Relaxed surfaces of Ir2W3O12 (Cmm2)

Miller indices refer to the conventional cell with roughly a = 6.6 Å, b = 6.8 Å, c = 8.9 Å. A slab's termination, or an adsorbate's site, needn't be the most stable one. Unless it was free, the lattice is the bulk crystal's, which may come from another functional.

A (010) slab with O added as an adsorbate (6 Ir, 37 O and 9 W atoms, net moment 2 μB), relaxed in r2SCAN with the first 34 atoms held:
52
Lattice="6.6171 0 0 0 8.828 0 0 0 24.3615" pbc="T T F"
O 0 4.453 6.046
O 0 7.414 6.082
O 0 1.495 6.337
W 0 3.113 7.214
O 1.956 2.768 7.402
O 4.662 2.768 7.402
W 0 6.123 7.408
O 1.858 6.059 7.444
O 4.759 6.059 7.444
O 2.054 0.102 7.545
O 4.563 0.102 7.545
Ir 3.309 7.325 7.549
Ir 0 8.808 7.587
W 3.309 1.601 7.76
O 0 4.317 8.586
O 0 1.546 8.97
O 0 7.281 8.953
O 3.309 7.372 9.465
O 3.309 1.545 9.591
O 3.309 4.471 9.66
O 1.279 0.078 10.931
O 5.338 0.078 10.931
W 0 1.564 10.931
O 1.466 2.779 10.931
O 5.151 2.779 10.931
W 3.309 3.215 10.931
O 1.483 6.105 10.931
W 3.309 6.097 10.931
O 5.134 6.105 10.931
Ir 0 7.328 10.931
Ir 3.309 8.802 10.931
O 3.309 4.471 12.201
O 3.309 1.545 12.27
O 3.309 7.372 12.396
O 6.616 1.577 12.84
O 0 7.327 12.872
O 0 4.46 13.194
Ir 6.615 0.034 14.191
O 1.988 0.136 14.209
O 4.626 0.134 14.208
O 1.901 2.919 14.281
O 4.713 2.919 14.277
Ir 3.307 7.459 14.27
O 1.851 6.194 14.404
O 4.765 6.193 14.4
W 3.305 1.736 14.468
W 6.613 3.204 14.524
W 6.616 6.159 14.475
O 6.615 1.57 15.391
O 6.614 4.55 15.729
O 6.614 7.53 15.729
O 3.311 1.539 16.153

A (010) slab with O added as an adsorbate (6 Ir, 37 O and 9 W atoms, net moment 2 μB), relaxed in r2SCAN with the first 34 atoms held:
52
Lattice="6.6171 0 0 0 8.828 0 0 0 24.3615" pbc="T T F"
O 0 4.453 6.046
O 0 7.414 6.082
O 0 1.495 6.337
W 0 3.113 7.214
O 1.956 2.768 7.402
O 4.662 2.768 7.402
W 0 6.123 7.408
O 1.858 6.059 7.444
O 4.759 6.059 7.444
O 2.054 0.102 7.545
O 4.563 0.102 7.545
Ir 3.309 7.325 7.549
Ir 0 8.808 7.587
W 3.309 1.601 7.76
O 0 4.317 8.586
O 0 1.546 8.97
O 0 7.281 8.953
O 3.309 7.372 9.465
O 3.309 1.545 9.591
O 3.309 4.471 9.66
O 1.279 0.078 10.931
O 5.338 0.078 10.931
W 0 1.564 10.931
O 1.466 2.779 10.931
O 5.151 2.779 10.931
W 3.309 3.215 10.931
O 1.483 6.105 10.931
W 3.309 6.097 10.931
O 5.134 6.105 10.931
Ir 0 7.328 10.931
Ir 3.309 8.802 10.931
O 3.309 4.471 12.201
O 3.309 1.545 12.27
O 3.309 7.372 12.396
O 0.002 1.559 12.888
O 0.004 7.307 12.903
O 0.004 4.339 13.272
W 3.311 1.615 14.097
Ir 0.003 0.003 14.272
O 2.056 0.116 14.332
O 4.57 0.116 14.326
O 1.96 2.78 14.442
O 4.662 2.78 14.441
O 4.755 6.048 14.366
W 0.004 6.146 14.415
O 1.87 6.051 14.371
Ir 3.313 7.346 14.502
W 0.002 3.132 14.65
O 0.002 1.516 15.523
O 0 7.402 15.75
O 0.002 4.461 15.812
O 3.321 7.415 16.254

A (010) slab (6 Ir, 36 O and 9 W atoms), relaxed in r2SCAN with the first 34 atoms held:
51
Lattice="6.6171 0 0 0 8.828 0 0 0 24.3615" pbc="T T F"
O 0 4.453 6.046
O 0 7.414 6.082
O 0 1.495 6.337
W 0 3.113 7.214
O 1.956 2.768 7.402
O 4.662 2.768 7.402
W 0 6.123 7.408
O 1.858 6.059 7.444
O 4.759 6.059 7.444
O 2.054 0.102 7.545
O 4.563 0.102 7.545
Ir 3.309 7.325 7.549
Ir 0 8.808 7.587
W 3.309 1.601 7.76
O 0 4.317 8.586
O 0 1.546 8.97
O 0 7.281 8.953
O 3.309 7.372 9.465
O 3.309 1.545 9.591
O 3.309 4.471 9.66
O 1.279 0.078 10.931
O 5.338 0.078 10.931
W 0 1.564 10.931
O 1.466 2.779 10.931
O 5.151 2.779 10.931
W 3.309 3.215 10.931
O 1.483 6.105 10.931
W 3.309 6.097 10.931
O 5.134 6.105 10.931
Ir 0 7.328 10.931
Ir 3.309 8.802 10.931
O 3.309 4.471 12.201
O 3.309 1.545 12.27
O 3.309 7.372 12.396
O 0 1.543 12.888
O 0 7.276 12.915
O 0 4.317 13.283
W 3.309 1.603 14.102
O 2.054 0.105 14.314
O 4.565 0.105 14.313
Ir 3.309 7.327 14.313
Ir 0.001 8.811 14.277
O 1.858 6.066 14.435
O 4.759 6.063 14.434
O 1.956 2.77 14.463
O 4.662 2.769 14.463
W 0 6.128 14.463
W 0 3.118 14.657
O 0.001 1.498 15.529
O 0 4.455 15.826
O 6.616 7.425 15.786

A (010) slab with CO added as an adsorbate (1 C, 6 Ir, 37 O and 9 W atoms), relaxed in r2SCAN with the first 34 atoms held:
53
Lattice="6.6171 0 0 0 8.828 0 0 0 24.3615" pbc="T T F"
O 0 4.453 6.046
O 0 7.414 6.082
O 0 1.495 6.337
W 0 3.113 7.214
O 1.956 2.768 7.402
O 4.662 2.768 7.402
W 0 6.123 7.408
O 1.858 6.059 7.444
O 4.759 6.059 7.444
O 2.054 0.102 7.545
O 4.563 0.102 7.545
Ir 3.309 7.325 7.549
Ir 0 8.808 7.587
W 3.309 1.601 7.76
O 0 4.317 8.586
O 0 1.546 8.97
O 0 7.281 8.953
O 3.309 7.372 9.465
O 3.309 1.545 9.591
O 3.309 4.471 9.66
O 1.279 0.078 10.931
O 5.338 0.078 10.931
W 0 1.564 10.931
O 1.466 2.779 10.931
O 5.151 2.779 10.931
W 3.309 3.215 10.931
O 1.483 6.105 10.931
W 3.309 6.097 10.931
O 5.134 6.105 10.931
Ir 0 7.328 10.931
Ir 3.309 8.802 10.931
O 3.309 4.471 12.201
O 3.309 1.545 12.27
O 3.309 7.372 12.396
O 0.002 1.557 12.898
O 0.005 7.307 12.896
O 0.003 4.319 13.274
W 3.31 1.603 14.094
O 2.057 0.114 14.346
O 4.569 0.114 14.341
O 4.769 6.02 14.348
Ir 0.002 8.814 14.279
O 1.854 6.025 14.357
W 0.003 6.11 14.375
O 1.96 2.767 14.453
O 4.659 2.769 14.452
Ir 3.315 7.332 14.495
W 0.001 3.102 14.654
O 0.001 1.494 15.542
O 6.611 7.368 15.742
O 0.002 4.426 15.819
C 3.324 7.251 16.315
O 3.332 7.195 17.455
